Relaxed structures: Ta2Ru3

In Ta2Ru3, a fraction x of the Ta atoms was replaced by Nb. Every composition used one cell of 10 atoms with 4 of these sites, and the atoms and the lattice relaxed.

Ta2Ru3 (I4/mmm), relaxed in r2SCAN (VASP):
{"group": "I4/mmm", "cell": {"a": 3.169, "c": 15.608}, "sites": [["Ru", "2a", 0, 0, 0], ["Ru", "4e", 0, 0, 0.1889], ["Ta", "4e", 0, 0, 0.3943]]}

Ta2Ru3 (I4/mmm), relaxed in PBEsol (Quantum ESPRESSO):
{"group": "I4/mmm", "cell": {"a": 3.152, "c": 15.429}, "sites": [["Ru", "2a", 0, 0, 0], ["Ru", "4e", 0, 0, 0.1896], ["Ta", "4e", 0, 0, 0.3942]]}

Ta3NbRu6 (Amm2), relaxed in PBEsol (Quantum ESPRESSO):
{"group": "Amm2", "cell": {"a": 4.461, "b": 4.461, "c": 15.394}, "sites": [["Nb", "2a", 0, 0, 0.3924], ["Ru", "2a", 0, 0, 0.1901], ["Ru", "2a", 0, 0, 0.8106], ["Ru", "2a", 0, 0, 0], ["Ru", "2b", 0.5, 0, 0.3108], ["Ru", "2b", 0.5, 0, 0.5001], ["Ru", "2b", 0.5, 0, 0.6903], ["Ta", "2a", 0, 0, 0.6054], ["Ta", "2b", 0.5, 0, 0.1057], ["Ta", "2b", 0.5, 0, 0.8946]]}

TaNbRu3 (Cmcm), relaxed in PBEsol (Quantum ESPRESSO):
{"group": "Cmcm", "cell": {"a": 4.464, "b": 15.359, "c": 4.465}, "sites": [["Nb", "4c", 0, 0.3574, 0.25], ["Ru", "4c", 0, 0.0599, 0.75], ["Ru", "4c", 0, 0.2499, 0.75], ["Ru", "4c", 0, 0.4396, 0.75], ["Ta", "4c", 0, 0.1449, 0.25]]}

TaNb3Ru6 (Amm2), relaxed in PBEsol (Quantum ESPRESSO):
{"group": "Amm2", "cell": {"a": 4.468, "b": 4.467, "c": 15.327}, "sites": [["Nb", "2a", 0, 0, 0.393], ["Nb", "2b", 0.5, 0, 0.1069], ["Nb", "2b", 0.5, 0, 0.8932], ["Ru", "2a", 0, 0, 0.1903], ["Ru", "2a", 0, 0, 0.8103], ["Ru", "2a", 0, 0, 0], ["Ru", "2b", 0.5, 0, 0.3108], ["Ru", "2b", 0.5, 0, 0.5001], ["Ru", "2b", 0.5, 0, 0.6905], ["Ta", "2a", 0, 0, 0.6049]]}

Nb2Ru3 (I4/mmm), relaxed in PBEsol (Quantum ESPRESSO):
{"group": "I4/mmm", "cell": {"a": 3.161, "c": 15.295}, "sites": [["Nb", "4e", 0, 0, 0.3934], ["Ru", "2a", 0, 0, 0], ["Ru", "4e", 0, 0, 0.19]]}
